Relaxed structures: amorphous As19Ge7Sb7Se67

A learned potential made each cell by melting and quenching, and set its density. DFT then relaxed only the atoms.

A cell of the glass (As15Ge6Sb5Se53), relaxed in r2SCAN-D3:
79
Lattice="13.4413 0 0 0 13.4413 0 0 0 13.4413" pbc="T T T"
Se 6.953 10.374 0.015
Se 8.072 4.233 0.238
Se 9.112 7.711 1.073
Ge 7.566 12.312 1.248
As 12.786 6.731 1.32
As 2.163 9.221 1.329
Se 4.351 4.261 1.363
As 7.484 2.273 1.597
Se 2.458 5.524 1.707
Se 11.584 4.739 1.818
As 10.786 0.245 1.893
Ge 9.317 5.504 1.85
Se 3.62 11.014 1.965
Se 9.583 11.67 2.406
Se 3.355 7.55 2.656
Se 0.268 9.879 2.665
Se 1.988 1.489 3.047
Se 9.458 2.015 2.988
Se 6.131 12.923 2.999
Se 13.245 2.084 3.406
As 12.948 7.783 3.537
As 6.703 6.888 3.625
Se 12.105 0.059 3.897
Se 8.42 5.232 4.013
Se 10.822 8.722 4.138
Se 5.033 5.537 4.751
Sb 8.031 0.028 4.962
As 2.92 1.831 5.329
Se 6.38 2.055 5.293
Se 5.185 9.374 5.277
Se 2.174 11.653 5.334
Se 7.323 8.391 5.368
Sb 3.418 7.361 5.61
Se 3.991 13.117 5.604
Se 1.477 5.124 5.933
Ge 11.431 8.255 6.381
Se 10.006 1.211 6.562
Se 1.022 1.403 6.693
Se 11.406 5.941 6.768
Se 6.936 11.797 6.795
Se 0.259 8.684 6.879
Ge 6.784 2.778 7.496
Se 7.814 4.887 7.543
As 1.567 12.582 7.482
As 0.231 6.289 7.591
Se 3.49 4.18 7.735
Se 12.644 12.228 7.745
Se 10.094 9.646 7.771
Se 4.44 6.364 8.2
Se 8.592 1.249 8.343
Se 4.987 2.657 9.011
As 7.866 11.719 9.018
Se 2.819 7.786 9.144
As 11.499 9.234 9.672
Se 6.8 9.599 9.704
As 12.682 1.856 9.901
Se 12.726 4.303 9.913
Se 12.853 11.286 9.869
As 7.645 4.963 9.979
Se 1.543 1.309 10.283
Se 6.322 13.027 10.395
Se 9.416 6.398 10.505
Se 8.796 2.842 10.565
Se 9.891 9.975 11.331
Ge 5.848 10.95 11.399
Se 2.633 4.567 11.496
Se 3.499 10.562 11.539
Sb 10.813 4.293 11.636
Sb 2.59 7.162 11.711
Se 11.836 1.543 12.126
Se 5.083 7.014 12.342
As 4.851 4.6 12.418
Sb 1.295 1.5 12.868
Se 3.988 0.729 12.995
Se 11.606 9.88 12.971
As 11.114 7.56 13.18
Se 8.013 0.729 13.274
Ge 3.029 12.088 13.354
Se 0.694 12.448 13.352

A cell of the glass (As16Ge5Sb6Se55), relaxed in r2SCAN-D3:
82
Lattice="13.618 0 0 0 13.618 0 0 0 13.618" pbc="T T T"
Se 2.043 12.996 0.182
As 4.3 7.946 0.361
Se 1.402 5.179 0.491
Se 0.564 9.464 0.609
As 13.376 13.436 0.806
Se 4.143 10.195 1.288
As 11.981 4.473 1.442
Se 5.174 4.841 1.491
Se 6.177 7.033 1.546
Se 7.393 10.105 1.493
Se 6.294 1.685 1.97
Se 0.02 6.09 2.143
Se 10.785 8.463 2.234
As 9.676 10.597 2.177
Ge 2.077 9.705 2.409
Se 0.355 1.423 2.538
Se 10.01 5.035 2.692
As 6.601 3.788 3.115
Se 10.64 0.973 3.166
Se 2.533 7.785 3.717
Se 1.39 11.462 3.785
Sb 3.276 2.169 4.12
Sb 3.858 12.275 4.198
As 12.732 0.387 4.307
As 4.759 8.681 4.35
As 8.624 1.235 4.469
Se 8.078 8.853 4.533
Se 7.427 12.715 4.456
Se 11.012 3.985 4.562
Se 1.221 3.61 5.017
Se 5.322 3.426 5.132
Se 10.816 11.382 5.476
Se 3.12 0.376 5.961
Se 13.433 2.05 6.02
Se 4.421 10.489 5.957
Se 8.188 5.258 6.079
As 10.54 5.831 6.065
Se 4.961 7.05 6.093
Ge 7.309 7.426 6.231
Sb 8.336 10.985 6.184
Se 9.322 1.503 6.736
Se 11.875 10.193 7.26
Se 0.806 6.594 7.471
Se 0.188 11.478 7.571
Sb 6.937 0.933 7.667
Se 11.353 4.652 8.015
Se 3.458 3.747 8.101
Se 7.984 8.442 8.277
As 13.148 7.894 8.996
Se 8.222 12.644 8.976
Se 7.051 2.999 9.235
Se 11.647 0.504 9.392
Sb 2.217 5.596 9.414
Se 11.151 6.496 9.404
Se 6.39 11.266 9.542
Se 3.311 12.365 9.516
Se 7.388 6.583 9.571
Ge 13.499 12.682 9.609
Se 1.723 0.497 9.758
Ge 4.831 3.352 10.016
As 5.191 7.227 10.192
Se 0.488 3.986 10.568
As 5.246 13.335 10.573
Se 0.622 7.758 11.199
Se 9.907 2.663 11.363
Se 4.997 5.251 11.534
Se 13.135 11.314 11.546
Se 3.986 1.953 11.638
As 11.032 0.592 11.737
Se 5.341 8.944 11.994
Ge 0.062 5.636 12.161
Se 8.882 7.992 12.379
As 1.711 10.953 12.597
As 8.002 10.194 12.746
Se 12.936 1.57 12.845
Se 7.509 0.047 12.882
Se 5.438 12.587 12.877
Se 11.399 5.643 12.955
As 6.828 2.339 13.321
Sb 11.22 8.562 13.286
Se 10.239 11.203 13.492
Se 9.231 2.909 13.596

A cell of the glass (As15Ge6Sb5Se53), relaxed in r2SCAN-D3:
79
Lattice="13.4413 0 0 0 13.4413 0 0 0 13.4413" pbc="T T T"
Se 10.577 10.854 0.04
As 10.966 8.522 0.421
Se 6.877 0.485 0.531
As 5.309 4.898 0.742
Se 3.567 3.212 1.011
As 8.114 2.494 1.127
Se 11.587 5.147 1.196
Se 11.825 1.106 1.501
Se 0.587 1.765 1.551
Se 1.82 6.599 1.774
Se 9.008 8.645 1.793
As 2.554 9.369 1.879
As 5.901 10.342 1.877
Se 3.806 11.707 1.992
Se 4.675 8.289 2.266
Se 8.259 6.51 2.524
Se 13.186 11.248 2.508
Ge 13.287 5.74 2.79
Se 9.495 12.427 2.897
Se 6.87 3.437 2.982
Ge 10.332 5.591 3.204
As 11.767 13.032 3.379
Se 0.495 3.927 4.125
Se 11.891 7.16 4.122
As 6.284 1.629 4.511
Se 3.889 1.864 4.49
Se 10.093 3.609 4.483
Se 0.044 10.21 4.598
Se 6.523 11.758 5.177
Ge 8.892 12.031 5.157
Se 6.379 9.41 5.302
As 12.06 4.014 5.884
Se 3.314 11.858 5.917
As 0.932 11.933 6.034
Se 10.031 10.188 6.108
Se 8.381 6.595 6.195
Se 9.273 0.652 6.341
Se 12.884 1.757 6.305
Se 3.293 5.254 6.381
Se 6.568 3.023 6.488
Ge 4.186 3.076 6.519
Ge 8.152 8.882 6.81
As 11.432 0.045 7.142
Sb 5.061 6.749 7.703
Se 0.805 10.32 7.833
Se 11.417 7.45 7.896
As 3.257 10.325 7.869
Se 3.095 1.641 8.064
Se 10.226 3.786 8.264
Sb 0.989 6.909 8.369
Se 6.828 13.166 8.549
Sb 8.742 6.059 8.726
Se 0.472 4.378 8.851
Se 6.304 4.931 9.05
Se 7.644 8.807 9.079
Se 10.879 0.582 9.439
Se 3.372 7.562 9.508
Se 5.754 11.441 9.673
Se 3.404 11.811 9.778
As 11.778 4.714 9.905
Ge 11.68 8.449 9.938
Se 11.258 10.765 9.891
Se 3.455 2.794 10.082
As 13.022 1.317 10.235
Sb 7.157 1.701 10.26
Se 0.333 7.799 10.759
Se 4.842 1.44 11.397
As 9.39 10.393 11.368
Se 12.038 2.998 11.621
Se 9.872 7.947 11.632
Se 13.326 12.98 11.896
Se 8.346 0.27 12.161
Se 4.251 5.903 12.23
Se 7.203 4.029 12.933
Se 2.316 9.612 12.933
Se 5.995 10.511 12.93
As 3.761 11.533 12.895
Se 1.614 0.484 13.089
Sb 2.094 4.837 13.11

A cell of the glass (As14Ge5Sb6Se51), relaxed in r2SCAN-D3:
76
Lattice="13.2828 0 0 0 13.2828 0 0 0 13.2828" pbc="T T T"
Se 6.459 4.183 0.017
As 4.446 2.817 0.204
Se 3.228 7.952 0.331
As 9.607 10.501 0.49
Se 9.166 7.153 0.788
Se 10.724 3.714 0.891
As 4.141 10.133 1.036
Ge 11.428 7.579 1.518
As 12.814 4.73 1.576
Se 5.28 1.198 1.736
Se 2.945 3.995 1.669
Se 11.681 9.908 1.687
Se 9.402 0.33 2.085
Se 13.263 0.914 2.174
Se 7.337 4.475 2.19
Ge 11.11 1.914 2.359
As 5.46 5.806 3.011
Se 5.412 9.482 2.968
Se 12.055 6.324 3.398
Se 4.073 3.942 3.733
Se 2.303 11.066 3.659
Sb 8.157 1.091 4.271
Se 2.441 7.444 4.335
Se 10.87 3.114 4.424
Sb 8.853 6.238 4.653
As 3.773 9.5 4.715
Sb 0.118 10.029 4.675
Se 7.833 11.851 4.772
Se 2.477 1.308 4.946
Se 9.748 8.658 4.995
Se 6.283 6.55 5.127
As 4.733 0.66 5.272
Se 12.422 12.35 5.341
Se 10.177 1.403 5.866
Se 6.113 2.459 6.305
Ge 1.84 7.532 6.637
Se 9.418 4.915 6.817
Sb 1.122 13.246 6.766
Ge 6.845 11.755 6.908
Se 4.508 12.235 6.939
Sb 1.978 3.91 7.14
Se 0.816 9.609 7.149
Se 0.256 5.864 7.195
As 9.439 9.643 7.162
Se 13.227 2.261 7.356
Se 7.034 9.477 7.493
Se 5.377 4.188 7.683
Se 3.893 7.518 7.788
As 8.378 6.391 8.379
Se 8.189 12.969 8.477
Se 10.145 7.994 8.739
Se 9.388 3.072 9.472
Se 2.512 4.234 9.728
Se 13.044 12.406 9.741
Se 4.538 1.117 9.895
As 4.784 3.5 9.977
Sb 3.02 8.028 10.21
Se 13.233 2.806 10.341
Se 3.48 10.657 10.26
Se 8.754 5.152 10.425
Se 7.202 11.977 10.367
As 11.529 10.687 10.554
Se 5.353 7.036 10.713
Se 10.984 2.016 10.757
Ge 1.399 11.343 11.126
As 6.494 0.807 11.291
Se 0.028 9.456 11.607
Se 9.485 8.616 12.248
Se 10.609 12.101 12.314
Se 0.8 3.114 12.587
Se 1.996 12.837 12.887
Se 6.163 9.832 13.019
As 13.264 0.878 13.057
As 5.548 7.469 13.061
Se 12.88 6.511 13.25
Se 5.702 12.892 13.266

A cell of the glass (As15Ge6Sb5Se53), relaxed in r2SCAN-D3:
79
Lattice="13.4413 0 0 0 13.4413 0 0 0 13.4413" pbc="T T T"
Se 3.936 2.85 0.059
Ge 9.488 2.47 0.311
Se 7.517 3.77 0.298
Se 3.171 9.984 0.295
Se 8.117 9.826 0.549
Se 0.384 3.032 1.171
Sb 10.526 6.97 1.382
Se 3.868 6.321 1.639
Sb 4.876 8.731 1.832
Se 9.939 12.518 2.002
As 5.142 2.874 2.163
Se 1.673 12.942 2.173
Sb 12.33 1.187 2.445
Se 5.461 0.461 2.53
Se 10.261 2.944 2.508
Se 11.05 9.249 2.545
Se 1.073 8.348 2.592
Se 11.848 5.884 3.302
Ge 3.295 0.597 3.509
As 2.347 6.508 3.478
Se 3.162 2.934 3.641
Se 7.815 7.684 3.638
Se 6.651 5.683 3.997
As 12.534 8.099 4.02
As 1.928 11.205 3.966
Sb 8.315 0.801 4.081
Se 13.348 3.087 4.62
Se 13.05 11.454 4.569
Se 3.913 7.584 5.023
Se 6.019 10.791 5.052
Se 10.727 0.455 5.247
As 8.44 4.583 5.205
Se 3.07 12.813 5.494
Se 7.31 8.917 5.615
Se 7.27 2.621 5.795
As 11.248 2.729 5.852
Se 7.442 12.457 5.907
Se 2.125 8.848 6.04
As 1.083 2.23 6.623
As 12.969 10.47 6.797
Se 11.737 6.062 7.015
Se 10.579 10.493 7.011
Se 2.202 4.354 7.15
Se 8.205 5.836 7.321
Se 3.115 10.015 7.813
Se 12.469 2.364 7.886
Se 9.574 0.618 7.979
Se 13.214 12.379 8.209
Se 10.07 4.929 8.337
As 0.289 6.238 8.277
As 10.862 12.105 8.791
Se 5.597 13.367 8.842
Ge 3.119 3.689 9.321
As 2.951 8.089 9.275
Se 2.182 1.46 9.431
Se 5.318 4.14 9.487
Se 12.854 8.478 9.56
Se 7.868 10.796 9.939
Se 13.32 4.79 10.113
Se 8.988 1.176 10.235
Ge 7.267 13.025 10.511
As 4.025 0.418 10.589
Se 4.753 8.334 10.76
Se 2.839 11.756 10.819
Se 1.335 8.783 10.931
Se 2.04 5.036 10.979
Se 9.294 7.622 11.027
Ge 11.531 8.17 11.579
Ge 9.028 9.876 11.781
As 4.625 10.518 11.924
Sb 5.999 2.504 11.967
Se 11.286 10.476 12.135
Se 10.823 3.674 12.217
As 12.954 2.546 12.468
Se 6.535 13.258 12.74
Se 12.162 0.35 13.196
Se 12.635 6.957 13.221
As 9.667 13.409 13.327
Se 6.599 8.077 13.426

A cell of the glass (As16Ge5Sb6Se54), relaxed in r2SCAN-D3:
81
Lattice="13.5596 0 0 0 13.5596 0 0 0 13.5596" pbc="T T T"
As 7.333 10.297 0.15
Sb 11.584 12.931 0.248
Ge 7.536 3.657 0.514
Se 11.703 9.451 0.491
As 3.062 3.302 0.835
Se 13.032 6.348 1.225
Se 6.182 5.36 1.444
Se 2.512 11.132 1.42
Se 9.387 12.197 1.445
Ge 4.466 9.747 1.535
As 0.805 1.057 1.904
Se 12.01 1.394 1.878
Se 8.115 1.965 2.084
Se 8.851 7.469 2.132
Se 6.426 10.858 2.323
Se 1.45 3.249 2.64
Se 4.588 4.069 2.564
Sb 11.519 7.946 2.594
Se 4.067 7.736 2.744
Se 4.375 0.339 3.161
As 2.878 12.133 3.74
Se 11.568 4.597 3.87
Sb 8.944 4.713 3.937
Se 0.796 13.286 3.943
As 7.933 8.413 4.144
Se 0.169 9.903 4.111
Se 9.703 10.068 4.55
Se 3.414 8.55 4.868
Se 1.169 8.005 5.058
Se 8.561 11.999 5.318
Sb 5.087 0.856 5.631
Se 8.568 6.625 5.659
Se 9.006 2.975 5.925
Ge 11.28 3.557 5.978
As 12.437 10.846 6.046
As 4.755 5.99 6.33
Se 12.539 1.592 6.376
Se 4.584 11.928 6.358
Se 2.823 1.719 6.527
Se 2.534 5.432 7.124
Se 5.862 4.015 7.283
Se 12.105 8.879 7.312
Se 9.647 12.642 7.277
Se 0.632 11.667 7.511
Se 11.982 5.116 7.616
Ge 3.632 3.469 7.914
Se 5.265 7.619 8.088
Se 4.341 12.517 8.645
As 11.945 1.384 8.681
As 7.317 6.616 8.71
Se 8.531 8.898 8.749
Se 6.05 0.529 8.923
Se 2.238 9.176 8.86
Se 6.725 10.444 9.012
As 13.541 9.956 9.093
Se 0.719 1.413 9.263
As 11.602 3.764 9.519
Sb 8.252 12.503 9.54
Se 9.188 3.646 9.66
Se 3.755 3.155 10.288
Se 10.686 7.043 10.781
Se 2.419 7.817 10.833
Se 10.474 10.843 10.909
As 1.917 4.501 11.119
Se 6.872 6.299 11.06
As 9.189 8.951 11.143
Se 0.134 7.361 11.243
Ge 9.055 5.37 11.292
As 0.5 0.875 11.591
Se 0.352 11.154 11.806
Se 2.824 0.289 11.926
Se 10.239 0.891 12.126
As 2.545 11.495 12.223
Se 6.637 2.338 12.344
Se 0.509 3.063 12.533
Se 6.521 12.268 12.501
Se 5.306 9.024 13.024
Se 2.922 5.384 13.141
Sb 8.135 0.458 13.514
Se 9.574 4.756 13.512
As 0.216 8.303 13.532
